Relaxed surfaces of Ca2VO3 (P-3m1)

Miller indices refer to the conventional cell with roughly a = 3.3 Å, c = 7.9 Å. A slab's termination, or an adsorbate's site, needn't be the most stable one. Unless it was free, the lattice is the bulk crystal's, which may come from another functional.

A (10-12) slab (24 Ca, 36 O and 12 V atoms), relaxed in r2SCAN:
72
Lattice="6.54 0 0 0 9.7129 0 0 0 26.7523" pbc="T T F"
Ca 3.264 3.168 7.521
Ca 6.534 3.168 7.521
O 1.615 1.43 7.576
O 4.885 1.43 7.576
O 1.63 4.868 7.581
O 4.9 4.868 7.581
Ca 3.267 6.58 7.634
Ca 6.537 6.58 7.634
O 1.611 8.224 7.795
O 4.881 8.224 7.795
V 3.224 9.688 7.797
V 6.494 9.688 7.797
Ca 1.636 1.506 9.884
Ca 4.906 1.506 9.884
O 0.002 3.196 9.875
O 3.272 3.196 9.875
Ca 1.639 4.892 9.936
Ca 4.909 4.892 9.936
V 1.685 8.023 9.949
V 4.955 8.023 9.949
O 0.032 9.498 9.868
O 3.302 9.498 9.868
O 0.026 6.564 9.999
O 3.296 6.564 9.999
O 1.614 7.837 12.136
O 4.884 7.837 12.136
O 1.634 1.531 12.227
O 4.904 1.531 12.227
V 3.233 6.371 12.223
V 6.503 6.371 12.223
Ca 3.269 9.53 12.184
Ca 6.539 9.53 12.184
Ca 3.268 3.233 12.269
Ca 6.538 3.233 12.269
O 1.615 4.907 12.324
O 4.885 4.907 12.324
O 0.02 6.181 14.429
O 3.29 6.181 14.429
V 1.672 4.716 14.529
V 4.942 4.716 14.529
Ca 1.637 7.855 14.483
Ca 4.907 7.855 14.483
O 0.001 9.557 14.525
O 3.271 9.557 14.525
Ca 1.636 1.558 14.568
Ca 4.906 1.558 14.568
O 0.021 3.251 14.617
O 3.291 3.251 14.617
V 3.22 3.065 16.803
V 6.49 3.065 16.803
O 1.609 4.523 16.753
O 4.879 4.523 16.753
Ca 3.266 6.196 16.817
Ca 6.536 6.196 16.817
O 1.603 1.59 16.884
O 4.873 1.59 16.884
O 1.633 7.891 16.877
O 4.903 7.891 16.877
Ca 3.269 9.581 16.868
Ca 6.539 9.581 16.868
V 1.681 1.4 18.955
V 4.951 1.4 18.955
O 0.024 2.863 18.958
O 3.294 2.863 18.958
Ca 1.638 4.507 19.119
Ca 4.908 4.507 19.119
O 0.005 6.22 19.171
O 3.275 6.22 19.171
Ca 1.641 7.92 19.232
Ca 4.911 7.92 19.232
O 0.02 9.657 19.176
O 3.29 9.657 19.176
